Relaxed structures from a DFT study of B in place of Al at the 180° domain wall on (11-20) in wurtzite AlN

They can include metastable forms and reference structures, such as a clean host or a free molecule. Learned potentials proposed many of the starting structures, and made any amorphous part.

The defect with the wall at one place (Al119BN120), relaxed in r2SCAN+rVV10:
240
Lattice="9.9454 0 0 0 10.7515 0 -0.0003 2.6871 23.3518" pbc="T T T"
N 2.795 2.966 0.811
Al 4.711 2.979 0.816
N 7.77 2.964 0.808
Al 9.686 2.978 0.81
N 0.308 4.745 0.812
Al 2.224 4.732 0.818
N 5.283 4.744 0.814
Al 7.199 4.73 0.818
N 2.795 8.343 0.813
N 7.769 8.341 0.812
Al 4.711 8.355 0.818
Al 9.685 8.355 0.816
N 0.308 10.121 0.809
Al 2.224 10.108 0.816
N 5.282 10.12 0.812
Al 7.198 10.107 0.817
N 2.806 0.274 2.346
Al 4.698 0.273 2.342
N 7.779 0.274 2.347
Al 9.671 0.273 2.341
N 0.319 2.061 2.344
Al 2.212 2.062 2.342
N 5.293 2.061 2.346
Al 7.185 2.061 2.341
N 2.806 5.65 2.349
Al 4.698 5.649 2.344
N 7.779 5.649 2.348
Al 9.671 5.648 2.345
N 0.32 7.436 2.347
Al 2.212 7.437 2.343
N 5.293 7.436 2.348
Al 7.185 7.436 2.343
N 2.802 2.957 3.9
Al 4.701 2.96 3.9
N 7.775 2.957 3.899
Al 9.673 2.96 3.9
N 0.315 4.753 3.904
Al 2.214 4.75 3.902
N 5.288 4.753 3.902
Al 7.187 4.75 3.902
N 2.802 8.333 3.901
Al 4.7 8.335 3.9
N 7.774 8.332 3.901
Al 9.673 8.335 3.901
N 0.316 10.129 3.9
Al 2.214 10.127 3.9
N 5.288 10.129 3.9
Al 7.187 10.126 3.9
N 0.32 2.062 5.455
Al 2.212 2.062 5.458
N 5.293 2.061 5.453
Al 7.185 2.061 5.457
N 2.805 5.649 5.457
Al 4.698 5.648 5.46
N 7.779 5.649 5.456
Al 9.671 5.648 5.464
N 0.32 7.436 5.454
Al 2.212 7.437 5.458
N 5.293 7.436 5.453
Al 7.185 7.436 5.458
N 2.806 11.026 5.453
Al 4.698 11.025 5.457
N 7.779 11.025 5.452
Al 9.671 11.025 5.458
N 2.795 2.968 6.988
Al 4.711 2.98 6.982
N 7.769 2.964 6.989
Al 9.685 2.979 6.987
N 0.304 4.746 7.002
Al 2.22 4.733 6.989
N 5.285 4.745 6.99
Al 7.201 4.73 6.987
N 2.795 8.342 6.987
N 7.769 8.34 6.989
Al 4.712 8.354 6.982
Al 9.685 8.354 6.985
N 0.308 10.121 6.99
Al 2.224 10.108 6.983
N 5.283 10.119 6.986
Al 7.199 10.106 6.982
Al 2.897 2.045 8.626
Al 7.87 2.043 8.628
N 4.813 2.056 8.619
N 9.787 2.061 8.63
N 2.325 5.654 8.627
Al 5.386 5.666 8.63
N 7.305 5.65 8.629
Al 2.897 7.419 8.625
N 4.814 7.43 8.619
Al 7.872 7.418 8.628
N 9.787 7.432 8.625
Al 0.412 11.046 8.63
N 2.327 11.032 8.62
Al 5.384 11.043 8.624
N 7.301 11.029 8.62
Al 0.41 5.665 8.65
Al 5.397 2.96 10.149
Al 5.398 8.337 10.147
Al 2.91 10.127 10.149
Al 0.426 2.963 10.165
N 2.317 2.962 10.156
N 7.289 2.96 10.156
Al 2.911 4.749 10.156
N 4.804 4.747 10.159
Al 7.884 4.746 10.164
N 9.777 4.75 10.2
Al 0.425 8.34 10.153
N 2.317 8.34 10.152
N 7.288 8.338 10.155
N 4.803 10.124 10.153
Al 7.885 10.126 10.15
N 9.776 10.13 10.161
Al 2.907 2.063 11.709
N 4.808 2.064 11.706
Al 7.881 2.068 11.713
N 9.78 2.084 11.734
Al 5.39 5.641 11.719
N 7.3 5.637 11.724
N 2.314 5.651 11.703
Al 2.912 7.437 11.701
N 4.811 7.436 11.7
Al 7.878 7.434 11.706
N 9.772 7.438 11.699
Al 0.419 11.022 11.724
N 2.317 11.022 11.705
Al 5.397 11.022 11.706
N 7.298 11.022 11.708
Al 0.425 5.662 11.763
N 2.314 8.328 13.246
Al 0.424 2.995 13.295
N 2.314 2.956 13.257
Al 5.389 2.973 13.254
N 7.3 2.982 13.256
Al 2.845 4.759 13.269
N 4.756 4.755 13.264
Al 7.917 4.772 13.292
Al 0.424 8.275 13.265
Al 5.389 8.32 13.262
N 7.299 8.318 13.269
Al 2.907 10.117 13.251
N 4.807 10.116 13.251
Al 7.881 10.112 13.257
N 9.779 10.084 13.267
N 9.845 4.849 13.431
N 9.772 2.047 14.799
Al 2.912 2.057 14.799
N 4.81 2.06 14.799
Al 7.877 2.062 14.799
B 0.452 5.643 14.799
N 2.11 5.644 14.799
Al 5.374 5.644 14.799
N 7.249 5.645 14.799
N 9.844 7.227 14.799
Al 2.845 7.413 14.799
N 4.756 7.419 14.799
Al 7.917 7.387 14.799
Al 0.424 11.008 14.799
N 2.322 11.018 14.799
Al 5.394 11.019 14.799
N 7.29 11.022 14.799
N 9.845 4.849 16.168
Al 0.424 2.995 16.303
N 2.314 2.956 16.341
Al 5.389 2.973 16.343
N 7.3 2.982 16.342
Al 2.845 4.759 16.328
N 4.756 4.755 16.334
Al 7.917 4.772 16.305
Al 0.424 8.275 16.332
Al 5.389 8.32 16.335
N 7.299 8.317 16.328
Al 2.907 10.116 16.347
N 4.807 10.116 16.347
Al 7.881 10.112 16.34
N 9.779 10.083 16.331
N 2.314 8.328 16.352
Al 0.424 5.66 17.837
Al 2.906 2.063 17.891
N 4.807 2.063 17.891
Al 7.88 2.069 17.887
N 9.78 2.083 17.863
Al 5.388 5.64 17.881
N 7.299 5.638 17.873
N 2.314 5.651 17.895
Al 2.911 7.437 17.899
N 4.81 7.435 17.897
Al 7.877 7.435 17.893
N 9.771 7.437 17.898
Al 0.418 11.021 17.875
N 2.317 11.022 17.892
Al 5.396 11.021 17.893
N 7.297 11.023 17.888
Al 0.423 2.961 19.428
N 2.321 2.957 19.444
Al 5.394 2.958 19.444
N 7.292 2.956 19.444
Al 7.88 4.748 19.429
Al 2.907 4.75 19.438
N 4.807 4.751 19.441
N 9.78 4.753 19.401
Al 0.422 8.338 19.44
N 2.321 8.335 19.448
Al 5.394 8.335 19.445
N 7.292 8.334 19.445
Al 2.907 10.128 19.444
N 4.806 10.128 19.447
Al 7.882 10.127 19.442
N 9.779 10.134 19.439
Al 0.422 5.648 20.977
N 2.314 5.649 20.992
Al 5.398 5.648 20.997
N 7.291 5.648 20.987
Al 2.91 7.436 21.003
N 4.802 7.435 20.998
Al 7.884 7.436 20.999
N 9.775 7.436 20.992
Al 0.425 11.027 20.997
N 2.316 11.026 20.998
Al 5.397 11.024 21.003
N 7.289 11.025 20.997
Al 2.911 12.813 21.001
N 4.802 12.811 20.998
Al 7.884 12.812 20.999
N 9.776 12.815 20.987
Al 0.411 2.98 22.52
N 2.326 2.967 22.53
Al 5.384 2.979 22.526
N 7.3 2.965 22.53
Al 2.896 4.732 22.523
N 4.813 4.745 22.528
Al 7.87 4.73 22.519
N 9.786 4.746 22.516
N 2.327 8.341 22.532
N 7.3 8.34 22.53
Al 0.411 8.353 22.524
Al 5.384 8.354 22.527
Al 2.897 10.106 22.527
N 4.813 10.119 22.532
Al 7.87 10.106 22.525
N 9.786 10.12 22.528

The defect with the wall at one place (Al119BN120), relaxed in r2SCAN+rVV10:
240
Lattice="9.9454 0 0 0 10.7515 0 -0.0003 2.6871 23.3518" pbc="T T T"
N 2.8 2.966 0.826
Al 4.716 2.98 0.83
N 7.773 2.969 0.825
Al 9.688 2.983 0.835
N 0.314 4.749 0.836
Al 2.23 4.732 0.834
N 5.287 4.745 0.825
Al 7.203 4.734 0.832
N 2.796 8.339 0.835
N 7.775 8.342 0.833
Al 4.714 8.354 0.836
N 0.314 10.12 0.831
Al 2.228 10.106 0.834
N 5.286 10.119 0.825
Al 7.203 10.107 0.831
Al 9.69 8.353 0.856
N 2.811 0.275 2.361
Al 4.702 0.274 2.353
N 7.783 0.277 2.358
Al 9.675 0.277 2.359
N 0.324 2.067 2.367
Al 2.215 2.062 2.356
N 5.297 2.061 2.358
Al 7.19 2.064 2.354
N 2.811 5.649 2.362
Al 4.702 5.648 2.355
N 7.783 5.651 2.362
Al 9.674 5.651 2.371
N 0.323 7.438 2.406
Al 2.216 7.435 2.37
N 5.296 7.436 2.365
Al 7.189 7.437 2.361
N 2.802 2.959 3.914
Al 4.703 2.959 3.912
N 7.783 2.959 3.911
Al 9.681 2.959 3.929
N 0.32 4.772 3.939
Al 2.219 4.757 3.919
N 5.292 4.752 3.912
Al 7.193 4.751 3.915
N 2.8 8.325 3.93
Al 4.71 8.329 3.924
N 7.785 8.339 3.909
N 0.328 10.126 3.905
Al 2.222 10.123 3.912
N 5.289 10.124 3.906
Al 7.188 10.125 3.906
Al 9.675 8.35 3.969
N 0.321 2.021 5.473
Al 2.22 2.049 5.463
N 5.293 2.053 5.457
Al 7.193 2.054 5.456
N 7.786 5.645 5.463
N 2.8 5.67 5.462
Al 4.711 5.661 5.46
Al 9.676 5.684 5.5
N 5.343 7.444 5.47
Al 7.254 7.447 5.475
Al 2.183 7.461 5.498
N 2.801 11.006 5.475
Al 4.711 11.009 5.467
N 7.787 11.017 5.452
Al 9.676 10.964 5.471
N 0.255 7.537 5.636
Al 9.676 2.945 7.005
N 2.81 2.959 7.005
Al 4.706 2.956 7.005
N 7.778 2.955 7.005
N 0.328 4.736 7.005
N 5.29 4.749 7.005
Al 7.188 4.746 7.005
Al 2.223 4.75 7.005
N 2.85 8.334 7.005
Al 4.725 8.333 7.005
N 7.99 8.333 7.005
B 9.647 8.331 7.005
N 0.256 9.917 7.005
Al 2.184 10.076 7.005
N 5.344 10.107 7.005
Al 7.255 10.102 7.005
N 0.255 7.537 8.374
N 0.321 2.021 8.537
Al 2.219 2.049 8.546
N 7.786 5.645 8.547
N 2.8 5.67 8.548
Al 4.71 5.662 8.549
Al 9.676 5.684 8.509
N 5.344 7.444 8.54
Al 7.254 7.447 8.534
Al 2.183 7.461 8.511
N 2.801 11.006 8.535
Al 4.711 11.009 8.541
Al 9.676 10.963 8.538
N 5.293 2.053 8.553
Al 7.193 2.053 8.553
N 7.787 11.016 8.558
Al 9.676 8.349 10.043
N 2.803 2.96 10.094
Al 4.704 2.958 10.099
N 7.783 2.96 10.098
Al 9.682 2.958 10.082
N 0.32 4.771 10.069
Al 2.22 4.758 10.092
N 5.293 4.751 10.097
Al 7.194 4.752 10.096
N 2.801 8.326 10.079
Al 4.711 8.328 10.087
N 7.786 8.34 10.1
N 0.329 10.125 10.104
Al 2.223 10.123 10.099
N 5.29 10.123 10.103
Al 7.189 10.126 10.105
N 0.32 2.071 11.645
Al 2.218 2.064 11.648
N 2.807 5.644 11.65
Al 4.706 5.646 11.65
N 7.779 5.646 11.65
Al 9.677 5.649 11.634
N 0.32 7.442 11.607
Al 2.22 7.436 11.635
N 5.292 7.439 11.647
Al 7.193 7.439 11.644
Al 9.678 11.027 11.646
N 5.294 2.065 11.653
Al 7.193 2.065 11.65
N 2.808 11.023 11.65
Al 4.705 11.024 11.652
N 7.779 11.024 11.654
N 2.811 2.962 13.203
Al 4.702 2.961 13.209
N 7.784 2.963 13.204
Al 9.675 2.964 13.204
Al 2.216 4.749 13.205
N 5.298 4.748 13.203
Al 7.189 4.75 13.207
N 0.324 4.752 13.193
N 2.808 8.336 13.193
Al 4.701 8.336 13.203
N 7.786 8.337 13.198
Al 9.678 8.336 13.183
N 0.325 10.125 13.198
Al 2.215 10.124 13.205
N 5.298 10.123 13.204
Al 7.19 10.124 13.209
Al 2.229 2.042 14.731
Al 7.203 2.043 14.732
N 0.314 2.057 14.734
N 5.287 2.055 14.738
N 2.8 5.653 14.736
Al 4.716 5.667 14.732
N 7.773 5.655 14.736
Al 9.688 5.668 14.726
N 0.314 7.434 14.722
Al 2.229 7.419 14.725
N 5.287 7.433 14.734
Al 7.204 7.421 14.729
N 2.799 11.028 14.736
Al 4.716 11.042 14.733
N 7.773 11.03 14.738
Al 9.689 11.042 14.73
Al 0.415 2.979 16.374
N 2.331 2.965 16.37
Al 5.389 2.979 16.376
N 7.305 2.966 16.371
Al 2.901 4.731 16.374
N 4.817 4.744 16.37
Al 7.876 4.732 16.374
N 9.792 4.745 16.366
N 2.33 8.34 16.366
N 7.305 8.342 16.369
Al 0.414 8.354 16.368
Al 5.389 8.354 16.374
Al 2.901 10.106 16.375
N 4.817 10.119 16.372
Al 7.876 10.107 16.376
N 9.792 10.12 16.37
Al 2.915 2.06 17.901
N 4.807 2.06 17.905
Al 7.888 2.061 17.901
N 9.78 2.06 17.905
Al 0.429 5.649 17.899
N 2.321 5.649 17.904
Al 5.402 5.649 17.9
N 7.294 5.65 17.904
Al 2.914 7.437 17.898
N 4.807 7.436 17.904
Al 7.888 7.437 17.899
N 9.78 7.436 17.902
Al 0.429 11.024 17.902
N 2.321 11.024 17.906
Al 5.402 11.024 17.902
N 7.294 11.025 17.906
Al 0.427 2.959 19.459
N 2.325 2.956 19.458
Al 5.399 2.959 19.458
N 7.298 2.957 19.458
Al 2.913 4.75 19.457
N 4.812 4.753 19.457
Al 7.886 4.75 19.457
N 9.784 4.753 19.457
Al 0.427 8.335 19.457
N 2.325 8.332 19.457
Al 5.399 8.335 19.457
N 7.298 8.332 19.457
Al 2.913 10.125 19.46
N 4.812 10.129 19.46
Al 7.886 10.126 19.46
N 9.784 10.129 19.462
Al 0.429 5.649 21.016
N 2.321 5.649 21.01
Al 5.402 5.649 21.015
N 7.294 5.65 21.011
Al 2.915 7.436 21.015
N 4.807 7.436 21.01
Al 7.888 7.438 21.015
N 9.78 7.437 21.012
Al 0.429 11.024 21.022
N 2.321 11.024 21.013
Al 5.402 11.024 21.018
N 7.295 11.025 21.015
Al 2.915 12.812 21.016
N 4.807 12.811 21.01
Al 7.888 12.813 21.016
N 9.78 12.812 21.012
Al 0.415 2.978 22.543
N 2.331 2.964 22.547
Al 5.388 2.978 22.539
N 7.305 2.966 22.545
Al 2.901 4.73 22.54
N 4.817 4.743 22.544
Al 7.876 4.732 22.54
N 9.792 4.745 22.548
N 2.331 8.339 22.546
N 7.305 8.344 22.545
Al 0.415 8.354 22.545
Al 5.389 8.356 22.54
Al 2.899 10.105 22.545
N 4.815 10.12 22.548
Al 7.879 10.109 22.546
N 9.796 10.122 22.56

The defect with the wall at one place (Al119BN120), relaxed in r2SCAN+rVV10:
240
Lattice="9.9454 0 0 0 10.7515 0 -0.0003 2.6871 23.3518" pbc="T T T"
N 2.795 2.966 0.818
Al 4.711 2.979 0.822
N 7.768 2.965 0.818
Al 9.684 2.978 0.823
N 0.308 4.745 0.817
Al 2.224 4.731 0.822
N 5.282 4.744 0.817
Al 7.198 4.731 0.822
N 2.795 8.341 0.817
N 7.768 8.341 0.816
Al 4.711 8.355 0.822
Al 9.684 8.354 0.822
N 0.308 10.12 0.821
Al 2.224 10.107 0.825
N 5.282 10.12 0.819
Al 7.198 10.106 0.824
Al 4.697 0.272 2.35
Al 2.211 2.061 2.349
Al 7.184 2.06 2.348
Al 4.697 5.649 2.347
Al 9.67 5.649 2.348
Al 2.211 7.437 2.348
Al 7.184 7.437 2.347
N 2.805 0.273 2.355
N 7.779 0.273 2.355
Al 9.671 0.272 2.355
N 0.319 2.06 2.354
N 5.292 2.06 2.351
N 2.805 5.65 2.352
N 7.779 5.649 2.351
N 0.319 7.437 2.354
N 5.292 7.436 2.352
N 2.801 2.956 3.905
Al 4.699 2.959 3.904
N 7.774 2.956 3.905
Al 9.673 2.958 3.907
Al 7.186 4.749 3.904
N 0.315 4.753 3.906
Al 2.213 4.75 3.905
N 5.287 4.752 3.904
N 2.801 8.333 3.905
Al 4.699 8.335 3.904
N 7.774 8.332 3.905
Al 9.672 8.336 3.909
N 0.314 10.13 3.918
Al 2.213 10.126 3.91
N 5.287 10.129 3.908
Al 7.186 10.125 3.909
N 0.319 2.061 5.462
Al 2.211 2.062 5.464
N 5.292 2.058 5.455
Al 7.183 2.058 5.462
Al 4.697 5.649 5.461
N 7.779 5.649 5.455
N 2.804 5.651 5.458
Al 9.67 5.65 5.463
N 0.319 7.438 5.464
Al 2.211 7.439 5.463
N 5.291 7.436 5.456
Al 7.183 7.435 5.461
N 2.802 11.024 5.465
Al 4.696 11.023 5.467
N 7.779 11.023 5.464
Al 9.67 11.024 5.482
N 2.799 2.97 6.989
Al 4.716 2.98 6.982
N 7.765 2.964 6.992
Al 9.681 2.98 6.989
N 0.302 4.749 6.998
Al 2.22 4.733 6.988
N 5.285 4.745 6.989
Al 7.2 4.731 6.984
N 2.793 8.346 6.992
N 7.769 8.334 6.992
Al 4.71 8.355 6.986
Al 9.684 8.353 6.997
N 0.295 10.122 7.032
Al 2.213 10.109 6.997
N 5.287 10.118 6.996
Al 7.203 10.101 6.994
Al 2.905 2.042 8.622
Al 7.867 2.034 8.626
N 4.822 2.05 8.616
N 9.778 2.05 8.617
Al 0.406 5.667 8.644
N 2.322 5.656 8.624
Al 5.387 5.666 8.627
N 7.306 5.652 8.625
Al 2.894 7.421 8.629
N 4.814 7.431 8.623
Al 7.869 7.423 8.634
N 2.324 11.037 8.625
Al 5.382 11.033 8.638
N 7.312 11.013 8.639
N 9.786 7.452 8.652
Al 0.419 11.053 8.685
N 2.312 2.956 10.144
Al 2.911 4.739 10.143
N 4.804 4.736 10.148
Al 7.885 4.732 10.149
Al 5.393 8.35 10.147
Al 0.428 2.902 10.158
Al 5.394 2.946 10.154
N 7.297 2.943 10.166
N 9.776 4.704 10.164
N 2.311 8.335 10.155
Al 0.428 8.372 10.188
N 7.296 8.358 10.154
Al 2.852 10.131 10.165
N 4.755 10.127 10.161
Al 7.922 10.143 10.186
N 9.842 10.218 10.33
N 9.847 1.852 11.695
Al 2.847 2.037 11.697
N 4.757 2.042 11.694
Al 7.919 2.01 11.696
Al 0.425 5.632 11.697
N 2.323 5.64 11.695
Al 5.395 5.643 11.696
N 7.291 5.644 11.694
Al 2.913 7.432 11.697
N 4.811 7.436 11.694
Al 7.878 7.435 11.697
N 9.773 7.422 11.695
B 0.455 11.018 11.7
N 2.112 11.019 11.696
Al 5.377 11.02 11.697
N 7.253 11.019 11.694
N 9.846 10.224 13.065
Al 0.425 2.898 13.228
Al 5.39 2.943 13.231
N 7.3 2.94 13.224
N 2.315 2.951 13.248
Al 2.908 4.74 13.243
N 4.808 4.739 13.242
Al 7.881 4.735 13.236
N 9.78 4.707 13.227
N 2.315 8.332 13.238
Al 5.39 8.348 13.239
Al 0.425 8.37 13.199
N 7.301 8.357 13.238
Al 2.847 10.134 13.225
N 4.758 10.13 13.23
Al 7.918 10.147 13.201
Al 0.425 11.036 14.734
Al 2.913 2.061 14.795
N 4.811 2.058 14.793
Al 7.878 2.058 14.789
N 9.772 2.061 14.795
Al 0.419 5.645 14.772
N 2.318 5.646 14.788
Al 5.397 5.645 14.789
N 7.298 5.646 14.784
Al 2.907 7.438 14.787
N 4.808 7.438 14.787
Al 7.882 7.444 14.782
N 9.781 7.458 14.76
N 2.315 11.026 14.791
Al 5.39 11.015 14.777
N 7.3 11.012 14.769
Al 0.422 2.961 16.337
N 2.321 2.959 16.344
Al 5.395 2.958 16.343
N 7.293 2.959 16.34
Al 2.907 4.752 16.342
N 4.807 4.751 16.343
Al 7.882 4.752 16.34
N 9.78 4.757 16.334
Al 0.424 8.335 16.326
N 2.321 8.333 16.34
Al 5.395 8.332 16.341
N 7.293 8.332 16.34
Al 2.908 10.126 16.336
N 4.808 10.126 16.337
Al 7.881 10.124 16.327
N 9.78 10.128 16.297
Al 2.907 2.062 17.896
N 4.807 2.062 17.896
Al 7.882 2.063 17.893
N 9.78 2.063 17.89
Al 0.422 5.648 17.891
N 2.32 5.647 17.896
Al 5.394 5.646 17.896
N 7.294 5.646 17.894
Al 2.908 7.439 17.894
N 4.807 7.438 17.895
Al 7.881 7.439 17.892
N 9.78 7.442 17.885
Al 0.42 11.021 17.872
N 2.319 11.02 17.89
Al 5.396 11.021 17.891
N 7.296 11.02 17.885
Al 0.422 2.958 19.445
N 2.32 2.957 19.45
Al 5.395 2.958 19.448
N 7.294 2.956 19.448
Al 2.908 4.75 19.448
Al 7.881 4.75 19.446
N 4.807 4.751 19.45
N 9.78 4.752 19.446
Al 0.422 8.335 19.441
N 2.321 8.333 19.448
Al 5.395 8.335 19.447
N 7.294 8.333 19.447
Al 2.907 10.126 19.443
N 4.807 10.128 19.446
Al 7.882 10.126 19.441
N 9.78 10.129 19.434
Al 0.425 5.648 21.004
N 2.316 5.649 21.001
Al 5.397 5.648 21.006
N 7.289 5.649 21.001
Al 2.911 7.436 21.005
N 4.803 7.435 21.001
Al 7.884 7.436 21.004
N 9.776 7.436 20.997
Al 0.424 11.024 20.998
N 2.316 11.024 20.998
Al 5.397 11.024 21.004
N 7.29 11.024 20.997
Al 2.911 12.811 21.007
N 4.803 12.811 21.002
Al 7.884 12.811 21.005
N 9.775 12.811 21
Al 0.41 2.977 22.532
N 2.326 2.964 22.537
Al 5.384 2.978 22.532
N 7.3 2.964 22.536
Al 2.897 4.73 22.531
N 4.813 4.743 22.536
Al 7.87 4.73 22.53
N 9.786 4.743 22.535
N 2.327 8.341 22.535
N 7.3 8.341 22.535
Al 0.411 8.354 22.528
Al 5.384 8.354 22.53
Al 2.896 10.106 22.529
N 4.813 10.119 22.534
Al 7.87 10.106 22.528
N 9.786 10.12 22.531

The defect with the wall at one place (Al119BN120), relaxed in r2SCAN+rVV10:
240
Lattice="9.9454 0 0 0 10.7515 0 -0.0003 2.6871 23.3518" pbc="T T T"
N 2.796 2.966 0.817
Al 4.712 2.978 0.823
N 7.769 2.965 0.819
Al 9.685 2.978 0.823
N 0.309 4.745 0.817
Al 2.225 4.731 0.822
N 5.283 4.744 0.817
Al 7.199 4.731 0.823
N 2.796 8.341 0.817
N 7.77 8.341 0.817
Al 4.712 8.354 0.822
Al 9.685 8.354 0.822
N 0.309 10.12 0.821
Al 2.225 10.107 0.824
N 5.283 10.119 0.82
Al 7.2 10.106 0.825
Al 2.212 2.061 2.347
Al 7.186 2.06 2.349
Al 4.699 5.649 2.347
Al 9.671 5.649 2.348
Al 2.212 7.437 2.347
Al 7.185 7.436 2.347
N 2.807 0.273 2.354
Al 4.699 0.272 2.35
N 7.78 0.272 2.357
Al 9.672 0.272 2.354
N 0.321 2.06 2.353
N 5.294 2.059 2.352
N 2.807 5.65 2.351
N 7.78 5.649 2.353
N 0.32 7.437 2.354
N 5.293 7.436 2.353
N 2.804 2.958 3.903
Al 4.702 2.958 3.907
N 7.777 2.956 3.907
Al 9.675 2.958 3.908
Al 7.189 4.75 3.908
N 0.317 4.753 3.906
Al 2.215 4.751 3.906
N 5.29 4.751 3.904
N 2.803 8.334 3.905
Al 4.702 8.334 3.908
N 7.776 8.332 3.905
Al 9.675 8.335 3.911
N 0.316 10.129 3.916
Al 2.215 10.127 3.909
N 5.291 10.127 3.909
Al 7.19 10.126 3.914
N 0.319 2.065 5.462
Al 2.217 2.064 5.456
N 5.291 2.062 5.459
Al 7.189 2.061 5.46
N 2.804 5.647 5.457
Al 4.702 5.646 5.457
N 7.775 5.644 5.462
Al 9.674 5.648 5.46
N 0.317 7.442 5.466
Al 2.216 7.439 5.458
N 5.288 7.439 5.461
Al 7.187 7.437 5.458
N 2.804 11.021 5.462
Al 4.705 11.02 5.464
N 7.776 11.019 5.472
Al 9.675 11.022 5.477
N 2.813 2.968 7.005
Al 4.706 2.958 7.016
N 7.779 2.957 7.016
Al 9.67 2.964 7.016
N 5.295 4.747 7.011
Al 7.186 4.747 7.02
N 0.32 4.754 7.016
Al 2.212 4.753 7.014
N 2.806 8.337 7.015
Al 4.699 8.335 7.02
N 7.778 8.333 7.01
Al 9.667 8.336 7.024
N 0.32 10.122 7.043
Al 2.208 10.122 7.014
N 5.297 10.123 7.024
Al 7.195 10.121 7.035
N 5.291 2.04 8.541
Al 7.209 2.024 8.545
N 0.315 2.06 8.533
Al 2.223 2.053 8.526
N 2.791 5.66 8.544
Al 4.711 5.667 8.538
Al 2.211 7.424 8.546
N 5.288 7.431 8.547
Al 7.204 7.419 8.543
N 2.775 11.038 8.538
Al 4.686 11.037 8.548
N 7.771 5.65 8.551
Al 9.686 5.662 8.556
N 0.29 7.45 8.572
N 7.81 11.012 8.569
Al 9.725 11.052 8.597
Al 0.413 2.916 10.192
N 7.307 2.941 10.186
N 2.321 2.962 10.166
Al 5.378 2.958 10.182
Al 2.896 4.721 10.173
N 4.814 4.728 10.165
Al 7.867 4.71 10.18
N 9.781 4.694 10.183
N 2.316 8.347 10.176
Al 0.413 8.398 10.216
Al 5.378 8.371 10.174
N 7.309 8.365 10.169
Al 2.82 10.126 10.185
N 4.749 10.12 10.187
Al 7.909 10.124 10.221
N 9.852 10.228 10.346
N 9.837 1.849 11.695
Al 2.849 2.036 11.693
N 4.752 2.038 11.696
Al 7.92 2.007 11.693
Al 0.425 5.634 11.687
N 2.316 5.647 11.694
Al 5.396 5.644 11.688
N 7.285 5.647 11.695
Al 2.914 7.433 11.69
N 4.805 7.432 11.693
Al 7.879 7.433 11.689
N 9.767 7.421 11.693
B 0.452 11.018 11.691
N 2.102 11.027 11.696
Al 5.375 11.02 11.692
N 7.245 11.022 11.698
N 9.842 10.222 13.068
Al 0.423 2.9 13.23
Al 5.389 2.945 13.233
N 7.299 2.94 13.225
N 2.312 2.952 13.248
Al 2.905 4.741 13.243
N 4.806 4.74 13.24
Al 7.88 4.735 13.237
N 9.778 4.71 13.225
N 2.313 8.332 13.236
Al 5.388 8.348 13.24
Al 0.423 8.369 13.201
N 7.298 8.354 13.236
Al 2.845 10.134 13.225
N 4.756 10.131 13.231
Al 7.915 10.145 13.206
Al 0.423 11.035 14.734
Al 2.91 2.062 14.794
N 4.809 2.059 14.793
Al 7.876 2.058 14.789
N 9.77 2.06 14.794
Al 0.417 5.644 14.771
N 2.316 5.647 14.788
Al 5.395 5.644 14.787
N 7.296 5.646 14.784
Al 2.905 7.439 14.785
N 4.806 7.438 14.787
Al 7.879 7.444 14.781
N 9.779 7.457 14.76
N 2.313 11.027 14.79
Al 5.388 11.015 14.777
N 7.298 11.013 14.77
Al 0.421 2.961 16.337
N 2.32 2.96 16.344
Al 5.393 2.958 16.343
N 7.291 2.959 16.34
Al 2.906 4.752 16.341
N 4.806 4.751 16.342
Al 7.881 4.752 16.34
N 9.779 4.757 16.334
Al 0.422 8.335 16.325
N 2.32 8.333 16.339
Al 5.393 8.332 16.341
N 7.292 8.332 16.339
Al 2.906 10.126 16.335
N 4.806 10.126 16.337
Al 7.88 10.124 16.328
N 9.779 10.128 16.298
Al 2.906 2.062 17.896
N 4.806 2.062 17.896
Al 7.881 2.063 17.893
N 9.779 2.063 17.89
Al 0.421 5.648 17.89
N 2.319 5.647 17.895
Al 5.393 5.646 17.896
N 7.293 5.646 17.894
Al 2.907 7.439 17.893
N 4.806 7.438 17.895
Al 7.88 7.439 17.892
N 9.779 7.443 17.884
Al 0.419 11.021 17.872
N 2.318 11.02 17.889
Al 5.395 11.021 17.891
N 7.295 11.02 17.886
Al 0.421 2.958 19.445
N 2.32 2.957 19.45
Al 5.394 2.958 19.448
N 7.293 2.956 19.449
Al 7.881 4.75 19.446
Al 2.908 4.75 19.447
N 4.806 4.751 19.45
N 9.78 4.752 19.446
Al 0.422 8.335 19.44
N 2.32 8.333 19.448
Al 5.394 8.335 19.446
N 7.293 8.333 19.447
Al 2.907 10.126 19.443
N 4.807 10.128 19.447
Al 7.881 10.126 19.441
N 9.78 10.129 19.435
Al 0.425 5.648 21.004
N 2.316 5.649 21.001
Al 5.397 5.648 21.006
N 7.289 5.649 21.001
Al 2.911 7.436 21.005
N 4.803 7.435 21.001
Al 7.884 7.436 21.004
N 9.776 7.437 20.997
Al 0.424 11.024 20.998
N 2.316 11.024 20.998
Al 5.398 11.024 21.004
N 7.29 11.024 20.997
Al 2.911 12.812 21.006
N 4.803 12.811 21.002
Al 7.884 12.812 21.006
N 9.775 12.811 21
Al 0.411 2.977 22.531
N 2.327 2.965 22.537
Al 5.385 2.977 22.532
N 7.301 2.964 22.537
Al 2.898 4.73 22.53
N 4.814 4.743 22.536
Al 7.871 4.73 22.531
N 9.786 4.744 22.535
N 2.327 8.341 22.535
N 7.301 8.341 22.535
Al 0.411 8.354 22.528
Al 5.385 8.354 22.53
Al 2.897 10.107 22.529
N 4.814 10.119 22.535
Al 7.871 10.106 22.529
N 9.787 10.12 22.532
